Relaxed surfaces of Cs2InBTe5 (P-1)

Miller indices refer to the conventional cell with roughly a = 7.8 Å, b = 8.0 Å, c = 14.0 Å, alpha = 106.3°, beta = 103.3°, gamma = 58.4°. A slab's termination, or an adsorbate's site, needn't be the most stable one. Unless it was free, the lattice is the bulk crystal's, which may come from another functional.

A (010) slab (4 B, 8 Cs, 4 In and 20 Te atoms), relaxed in r2SCAN+rVV10:
36
Lattice="7.8159 0 0 -3.1316 13.4547 0 0 0 28.6116" pbc="T T F"
Te -0.102 2.752 8.112
Cs 3.797 2.514 8.971
Cs 2.164 9.02 9.03
Te 0.687 5.068 9.453
Te -1.71 9.853 9.48
Te 4.952 6.183 9.901
Te 2.604 12.751 10.377
In 7.356 1.583 10.643
B -0.989 5.319 10.914
B 5.764 8.113 10.851
In -2.718 11.759 11.229
Te 1.954 0.613 11.677
Te -0.152 7.265 11.837
Te 6.358 3.609 12.3
Te 4.075 8.226 12.315
Cs 2.539 4.559 13.023
Cs 0.952 10.992 13.425
Te 4.825 10.529 13.749
Te 4.088 1.435 14.863
Cs 0.145 0.972 15.186
Cs -1.442 7.405 15.588
Te 4.838 3.738 16.297
Te 2.555 8.356 16.311
Te 1.25 4.699 16.774
Te -0.857 11.351 16.935
In 3.815 0.206 17.382
B 2.087 6.645 17.698
B 3.149 3.851 17.76
In 1.557 10.381 17.968
Te 3.177 12.668 18.235
Te 3.961 5.781 18.71
Te 2.807 2.111 19.132
Te 0.41 6.896 19.159
Cs 6.749 2.944 19.582
Cs 5.116 9.45 19.641
Te 1.199 9.212 20.5

A (110) slab (4 B, 8 Cs, 4 In and 20 Te atoms), relaxed in r2SCAN+rVV10:
36
Lattice="7.741 0 0 1.1394 13.7672 0 0 0 27.9901" pbc="T T F"
Cs 8.109 5.651 8.51
Te 5.459 11.875 8.504
Cs 1.576 12.827 8.687
Te 4.173 5.056 8.983
Te 1.947 9.053 9.579
Te 6.155 2.588 9.882
In 4.521 9.963 10.318
B 4.152 3.338 10.512
Te 2.441 1.894 10.565
B 4.31 6.294 10.913
In 5.178 13.391 10.859
Te 6.036 7.726 11.011
Te 2.29 7.055 11.516
Te 6.536 0.551 11.778
Te 4.292 4.579 12.452
Te 4.164 11.506 12.665
Cs 8.189 10.487 13.052
Cs 0.329 3.808 13.27
Cs 4.433 7.881 14.72
Cs 4.313 1.203 14.938
Te 0.597 0.183 15.325
Te 8.211 7.11 15.538
Te 5.966 11.138 16.212
Te 2.472 4.635 16.474
Te 6.466 3.964 16.979
B 0.452 5.396 17.077
In 8.463 12.066 17.131
Te 2.321 9.796 17.425
B 8.35 8.352 17.478
In 0.241 1.727 17.672
Te 6.347 9.102 18.108
Te 2.814 2.636 18.411
Te 0.588 6.633 19.007
Cs 4.325 12.63 19.303
Cs 4.393 6.038 19.48
Te 8.183 13.582 19.486

A (100) slab (4 B, 8 Cs, 4 In and 20 Te atoms), relaxed in r2SCAN+rVV10:
36
Lattice="8.0584 0 0 -4.1319 13.1819 0 0 0 27.5501" pbc="T T F"
Te 2.261 5.248 8.083
Cs 6.211 5.201 8.409
Te 1.147 2.734 8.603
Te 5.494 1.169 8.92
Cs -3.502 11.881 8.884
Te -0.07 9.83 9.315
Te 3.288 8.015 9.615
B 2.562 5.91 10.192
In 3.297 2.219 10.336
B 1.278 8.566 10.588
In 0.614 12.217 10.58
Te 0.551 6.454 11.182
Te 3.887 4.672 11.537
Te 2.574 0.088 12.029
Cs -0.631 2.583 12.207
Te 2.746 11.689 12.35
Cs -2.408 9.053 12.608
Te 1.574 9.163 12.724
Te 6.165 5.732 14.826
Cs 2.089 5.843 14.942
Te 4.993 3.207 15.201
Cs 0.311 12.312 15.343
Te 1.238 1.625 15.521
Te 3.852 10.223 16.013
Te -0.871 8.441 16.368
In 7.124 2.678 16.971
B -1.598 6.33 16.962
In -3.617 12.676 17.214
B 5.176 8.986 17.358
Te 4.45 6.88 17.936
Te -0.25 5.065 18.235
Te 6.377 0.544 18.63
Cs 3.182 3.014 18.666
Te -1.467 12.162 18.947
Cs 1.527 9.694 19.141
Te -2.581 9.647 19.467

A (11-1) slab (4 B, 8 Cs, 4 In and 20 Te atoms), relaxed in r2SCAN+rVV10:
36
Lattice="7.741 0 0 -2.9796 13.4276 0 0 0 28.0531" pbc="T T F"
Te -2.287 13.121 8.211
B 0.027 9.865 8.736
Te 1.706 11.21 8.715
Te 4.172 2.676 8.823
Te 0.086 7.728 8.876
Te -2.065 10.424 8.857
Cs 3.876 6.86 9.111
Cs 0.25 3.587 9.34
In 3.204 0.085 9.381
In 3.934 2.773 11.635
Cs 3.961 12.629 11.876
Te 2.954 0.219 12.203
Te 6.143 5.856 12.219
Cs 0.278 9.544 12.334
Te 2.407 4.99 12.389
Te 4.12 8.501 12.644
Te 6.442 3.146 12.871
B 4.132 6.238 13.114
B 4.251 8.632 14.939
Te 1.941 11.724 15.182
Te 4.263 6.369 15.409
Cs 0.364 5.325 15.719
Te -1.765 9.88 15.664
Te 2.24 9.014 15.834
Te 0.668 1.224 15.85
Cs 4.423 2.241 16.177
In 4.449 12.097 16.418
In 0.418 1.357 18.672
Cs 0.392 11.283 18.713
Cs 4.508 8.01 18.942
Te 2.707 4.446 19.196
Te 0.556 7.142 19.177
Te 4.212 12.194 19.23
Te 6.677 3.66 19.338
B 0.616 5.005 19.317
Te 2.929 1.749 19.842

A (11-1) slab (6 B, 12 Cs, 6 In and 30 Te atoms), relaxed in r2SCAN+rVV10:
54
Lattice="7.741 0 0 -2.9796 13.4276 0 0 0 34.8273" pbc="T T F"
Te -2.28 13.144 8.282
Te 1.728 11.221 8.708
Te 4.164 2.704 8.785
B 0.045 9.883 8.751
Te 0.099 7.746 8.885
Te -2.044 10.443 8.904
Cs 3.878 6.905 9.131
Cs 0.25 3.646 9.281
In 3.244 0.102 9.381
In 3.967 2.804 11.595
Cs 4.025 12.639 11.975
Te 3.051 0.232 12.209
Te 6.125 5.92 12.226
Te 2.403 4.976 12.402
Cs 0.261 9.556 12.365
Te 4.09 8.508 12.698
Te 6.485 3.197 12.802
B 4.112 6.234 13.142
B 4.239 8.587 14.996
Te 1.904 11.639 15.241
Te 4.238 6.324 15.437
Te 0.615 1.133 15.629
Cs 0.305 5.323 15.735
Te -1.767 9.801 15.746
Cs 4.353 2.15 15.935
Te 2.226 8.936 15.895
In 4.441 12.036 16.407
In 0.32 1.392 18.421
Te 2.536 4.491 18.932
Cs 0.408 11.278 18.893
Te 6.528 3.626 19.082
Cs 4.457 8.105 19.093
Te 4.146 12.295 19.198
Te 0.523 7.104 19.39
Te 2.858 1.789 19.587
B 0.522 4.841 19.832
B 0.649 7.193 21.685
Te -1.724 10.231 22.025
Te 0.671 4.92 22.13
Te 2.359 8.452 22.426
Cs 4.5 3.872 22.463
Te -1.363 7.508 22.601
Te 1.71 13.195 22.618
Cs 0.736 0.789 22.853
In 0.794 10.624 23.232
In 1.517 13.326 25.446
Cs 4.512 9.782 25.546
Cs 0.883 6.523 25.696
Te 6.805 2.985 25.923
Te 4.663 5.682 25.942
Te 0.597 10.724 26.043
Te 3.033 2.207 26.12
B 4.716 3.545 26.076
Te 7.041 0.284 26.545

A (10-1) slab (4 B, 8 Cs, 4 In and 20 Te atoms), relaxed in r2SCAN+rVV10:
36
Lattice="8.0584 0 0 -0.0304 14.2468 0 0 0 28.3378" pbc="T T F"
Te 4.317 8.73 8.179
Te 4.385 4.855 8.542
Cs 0.722 10.877 8.828
B 4.852 6.842 9.073
Te 5.313 12.936 9.887
Te 0.988 0.096 10.53
In 4.831 10.256 10.476
Cs 1.774 6.548 10.92
Te 5.824 6.554 10.99
Te 2.208 2.519 11.143
Cs 6.121 2.504 11.333
In 3.189 13.109 11.731
Te 6.985 9.042 11.788
Te 2.641 10.392 12.235
B 2.486 2.182 13.332
Cs 7.22 12.649 13.6
Te 3.818 0.459 13.932
Te 3.288 4.276 13.855
Te 8.022 6.052 14.405
Te 0.494 2.235 14.482
Cs 4.59 8.109 14.738
B 1.296 4.329 15.006
Te 1.11 10.366 16.102
In 0.562 7.649 16.607
Te 4.825 11.716 16.55
Cs 5.719 4.007 17.005
Te 1.573 3.992 17.194
Te 5.986 14.204 17.348
Cs 1.977 14.21 17.417
Te 2.794 6.415 17.808
In 6.979 10.501 17.862
Te 6.497 7.821 18.451
B 6.957 13.916 19.265
Cs 3.03 9.881 19.51
Te 7.456 1.656 19.796
Te 7.493 12.028 20.159

A (111) slab (4 B, 8 Cs, 4 In and 20 Te atoms), relaxed in r2SCAN+rVV10 with the first 12 atoms held:
36
Lattice="7.741 0 0 -2.4825 17.1672 0 0 0 26.9499" pbc="T T F"
Te 0.49 5.964 11.762
Te 2.377 9.15 12.648
Te 0.56 13.408 12.828
B 0.645 7.804 13.138
Cs 4.349 0.155 13.496
Te 2.502 3.981 13.489
Te 6.378 8.726 13.461
Cs 4.531 12.551 13.454
B 0.494 4.903 13.812
Te -1.903 16.466 14.122
Te 6.504 3.557 14.302
Te 0.649 6.743 15.188
Te 3.677 16.986 8.426
Cs 5.729 13.071 8.509
Te 1.81 12.103 8.839
B 4.277 0.751 9.19
Te 4.124 2.842 9.347
Te 0.115 16.629 9.725
In 1.623 14.391 10.436
Cs 0.175 2.261 10.774
Te 4.156 15.623 10.786
Cs 4.421 6.319 10.884
Te 6.027 9.926 10.936
In 0.855 11.047 11.271
In 0.284 1.66 15.679
Te 2.853 2.781 16.014
Cs 4.46 6.388 16.066
Cs 0.964 10.446 16.176
Te 2.242 14.251 16.164
In 4.775 15.483 16.514
Te -1.458 13.245 17.225
Te 4.756 9.865 17.603
B 4.604 11.956 17.76
Te 7.07 0.604 18.111
Cs 0.669 16.803 18.441
Te 2.721 12.888 18.524

A (101) slab (4 B, 8 Cs, 4 In and 20 Te atoms), relaxed in r2SCAN+rVV10 with the first 18 atoms held:
36
Lattice="8.0584 0 0 -0.1751 15.2672 0 0 0 27.0969" pbc="T T F"
Te -0.006 2.659 11.364
In 0.609 5.381 11.414
Cs 3.231 9.332 11.431
Te 6.505 6.908 12.371
Te 2.063 13.304 12.383
Te 3.304 1.168 12.51
Cs 6.034 13.496 12.474
B 1.301 2.132 13.114
Te 2.788 5.686 13.184
Te 0.879 11.277 13.913
B 2.366 14.831 13.983
Te 0.539 0.527 14.587
Cs 5.692 3.467 14.623
Te 1.605 3.659 14.714
Te 5.221 10.055 14.726
Cs 0.436 7.631 15.666
In 3.058 11.582 15.683
Te 3.674 14.304 15.733
Te 5.209 8.871 8.184
Te 4.554 12.465 8.231
B 5.849 10.856 8.822
Te 1.299 6.636 9.032
Cs 1.48 14.866 8.973
Te 5.648 14.861 9.006
In 7.287 8.246 9.981
Te 7.639 11.071 10.031
Cs 4.616 4.204 10.078
Cs 7.11 12.759 17.019
Te 4.087 5.892 17.066
In 4.438 8.717 17.116
Cs 2.187 2.097 18.124
Te 6.077 2.102 18.091
Te 2.368 10.327 18.065
B 5.877 6.107 18.275
Te 7.171 4.498 18.866
Te 6.517 8.092 18.913

A (113) slab (12 B, 24 Cs, 12 In and 60 Te atoms), relaxed in r2SCAN+rVV10 with the first 36 atoms held:
108
Lattice="7.741 0 0 -1.9853 28.1584 0 0 0 37.2772" pbc="T T F"
Te -0.74 14.863 15.612
Te 5.106 22.263 15.583
Cs 4.846 11.408 16.145
Te 3.254 25.462 16.118
B 5.261 24.486 16.166
Cs 4.936 18.193 16.274
In 3.811 4.776 16.481
Te 1.256 3.579 16.574
Te 3.54 7.53 17
Te 1.076 10.85 17.047
Te 3.361 14.801 17.473
In 0.805 13.604 17.566
Cs 7.421 0.187 17.773
Cs -0.23 6.972 17.901
Te -0.623 21.077 17.929
B 5.11 22.052 17.881
Te 5.356 3.517 18.435
Te 5.266 24.275 18.464
Te 3.47 0.232 18.813
Te 3.379 20.99 18.842
Te 1.617 3.43 19.348
B 3.625 2.454 19.396
Cs 1.225 17.535 19.376
Cs 1.314 24.319 19.505
In 0.189 10.903 19.712
Te 5.375 9.706 19.804
Te -0.082 13.657 20.23
Te 5.195 16.977 20.278
Te -0.261 20.927 20.703
In 4.924 19.73 20.796
Cs 3.799 6.314 21.003
B 3.474 0.021 21.111
Cs 3.889 13.098 21.132
Te 3.496 27.203 21.159
Te 3.629 2.243 21.694
Te 1.734 9.643 21.665
Te 0.418 6.879 8.986
Cs 4.347 7.94 9.065
B 0.622 4.802 9.427
Cs 2.207 26.833 9.495
Te 6.761 3.377 9.605
Te 2.725 4.523 9.846
Te -1.29 19.354 9.907
In 1.067 20.763 10.335
Te 3.519 11.934 10.378
Te 1.14 23.387 10.445
Te -1.684 26.761 10.448
Te 3.101 1.972 10.882
In 0.36 1.375 11.006
Cs 4.903 15.816 11.267
Cs 5.083 22.877 11.486
B 3.984 10.365 11.737
Te 6.13 10.181 11.821
Te 2.865 19.272 11.822
Te 1.005 15.99 12.3
Te 2.579 8.964 12.58
Te -0.902 19.172 12.696
B 1.131 18.227 12.794
Cs 0.541 5.204 12.917
In 5.404 26.81 13.191
Cs 0.982 12.251 13.311
Te 2.857 25.615 13.352
Te 7.244 1.389 13.72
Te 4.47 4.726 13.758
Te 6.758 8.641 14.071
In 4.231 7.448 14.268
Cs 1.292 22.248 14.483
B 0.994 15.889 14.601
Cs 3.444 0.906 14.666
Te 3.051 15.002 14.708
Te 1.095 18.132 15.096
Te -0.774 25.547 15.153
Te -0.217 27.118 22.124
Te -0.1 6.374 22.181
Te 5.685 9.504 22.569
Cs 5.292 23.6 22.611
B 0 8.617 22.676
Cs 7.443 2.259 22.794
In 4.504 17.059 23.01
Te 1.977 15.865 23.206
Te 4.265 19.78 23.519
Te 1.491 23.118 23.557
Te 3.893 27.05 23.925
Cs 0.012 12.255 23.966
In 1.346 25.855 24.086
Cs 0.453 19.302 24.36
B -0.137 6.279 24.484
Te 1.896 5.335 24.581
Te 6.156 15.543 24.698
Te -0.01 8.516 24.977
Te 5.87 5.234 25.455
B 4.751 14.142 25.54
Te 2.605 14.325 25.456
Cs 3.652 1.63 25.792
Cs 3.832 8.69 26.011
In 0.634 23.132 26.271
Te 5.634 22.534 26.395
Te 7.595 1.12 26.833
Te 0.694 25.904 26.829
In -0.073 3.744 26.942
Te 5.217 12.573 26.9
Te 2.284 5.152 27.371
Te 6.011 19.983 27.432
Te 1.974 21.129 27.672
Cs 4.543 25.832 27.782
B 0.372 19.705 27.85
Cs 4.388 16.566 28.212
Te 0.576 17.627 28.291

A (011) slab (4 B, 8 Cs, 4 In and 20 Te atoms), relaxed in r2SCAN+rVV10 with the first 14 atoms held:
36
Lattice="7.8159 0 0 0.4555 16.3765 0 0 0 27.8748" pbc="T T F"
B 2.586 8.946 11.798
Te 1.824 13.66 12.163
Te 2.219 6.814 12.407
B 1.457 11.528 12.772
Cs 6.195 7.398 13.243
Te 3.368 10.409 13.403
Cs 3.708 3.226 13.737
Te 7.628 3.769 13.691
Te 7.597 11.097 14.184
Te 6.245 16.015 14.26
In 0.928 14.755 14.569
In 7.343 1.621 15.502
Te 2.026 0.361 15.811
Te 0.674 5.28 15.888
Te 3.43 7.861 8.157
Te 1.456 3.805 8.735
Cs 7.309 7.291 8.691
In 3.708 2.42 9.446
In 3.087 5.748 9.96
Te 5.514 4.336 10.331
Te 4.149 16.315 10.265
Te 4.24 9.38 10.353
Cs 7.627 0.834 10.892
Te 0.689 10.085 11.16
Cs 5.664 13.057 11.382
Cs 4.627 13.097 16.328
Te 0.637 12.628 16.388
Te 4.746 5.726 16.535
Cs 1.724 8.882 16.701
Te 5.441 8.428 16.915
B 6.732 4.977 17.29
Te 6.333 2.801 17.834
Cs 2.418 3.146 18.599
B 6.719 8.164 18.643
Te 7.499 6.181 19.081
Te 7.135 10.056 19.441

A (01-2) slab (4 B, 8 Cs, 4 In and 20 Te atoms), relaxed in r2SCAN+rVV10 with the first 16 atoms held:
36
Lattice="7.8159 0 0 -2.4899 17.0009 0 0 0 26.774" pbc="T T F"
Te 2.861 7.797 11.44
Cs 4.108 0.486 11.531
In 3.756 5.198 11.925
Te 0.188 0.4 12.069
B -1.489 13.639 12.251
Te 4.652 14.906 13.009
Te 6.255 5.196 13.222
Te 5.545 11.73 13.285
Te 0.423 13.983 13.489
Te 2.203 3.516 13.552
Te 1.316 10.807 13.765
B -0.36 12.073 14.523
Te 0.453 8.312 14.705
In 4.701 3.514 14.849
Cs 4.35 8.226 15.242
Te 5.597 0.915 15.334
Te 3.295 16.779 8.13
Te 4.512 6.35 8.248
Te 4.29 9.738 8.443
Te 3.62 3.949 9.43
B 3.775 7.968 9.476
Cs -0.405 3.446 9.635
In 5.236 15.957 9.656
Te -1.216 13.595 10.015
Cs 2.663 12.75 10.156
Cs -0.937 8.69 11.067
Cs 1.579 0.022 15.707
Cs 3.305 12.962 16.618
Te -0.632 12.118 16.759
Cs 1.047 5.266 17.139
In 0.731 9.756 17.118
B 4.683 0.744 17.298
Te 4.837 4.763 17.344
Te 1.677 15.974 18.331
Te 3.945 2.362 18.526
Te 2.673 8.934 18.644

A (10-2) slab (6 B, 12 Cs, 6 In and 30 Te atoms), relaxed in r2SCAN+rVV10:
54
Lattice="8.0584 0 0 -3.9872 17.9084 0 0 0 31.0422" pbc="T T F"
Te 4.422 12.387 8.383
Te 4.88 3.336 8.516
Te 1.41 6.769 8.462
Te 4.425 16.173 9.28
B 4.912 14.088 9.538
In 3.459 5.244 9.583
Te 2.269 9.041 9.812
Cs -1.8 9.258 10.061
Cs 4.647 0.11 10.455
Cs 1.76 13.241 11.044
Cs -0.615 4.569 11.069
Te -2.227 13.172 11.276
B 2.56 8.203 11.857
Te 3.983 6.458 12.023
In -3.16 16.843 11.956
Te 1.455 1.626 12.467
Te -1.024 15.251 12.82
Te 3.278 10.104 12.935
Te 0.563 7.888 12.974
Te 5.128 2.732 13.538
Te 2.691 16.386 13.633
B 1.338 9.743 14.103
In 7.346 1.141 14.22
Te 0.013 11.559 14.201
Te 6.343 4.759 15.04
Cs 2.293 4.747 15.29
Cs 4.621 13.381 15.259
Cs 3.407 0.004 15.783
Cs 5.735 8.638 15.752
Te 1.685 8.626 16.003
Te -0.044 1.826 16.841
In 0.682 12.245 16.822
B 6.69 3.642 16.939
Te 1.349 14.908 17.409
Te 2.9 10.653 17.504
Te 4.75 3.281 18.107
Te -0.593 5.497 18.069
Te -2.994 16.043 18.222
Te -1.485 11.759 18.575
Te 4.045 6.927 19.019
In -0.858 14.451 19.086
B 5.468 5.182 19.185
Te 2.197 0.213 19.766
Cs 6.268 0.144 19.998
Cs 0.585 8.816 19.974
Cs 3.381 13.275 20.587
Cs 1.769 4.127 20.981
Te 5.759 4.344 21.23
In 4.569 8.141 21.459
B -0.871 17.205 21.504
Te -0.385 15.121 21.762
Te 3.148 10.05 22.526
Te -1.44 6.616 22.581
Te 3.606 0.998 22.66
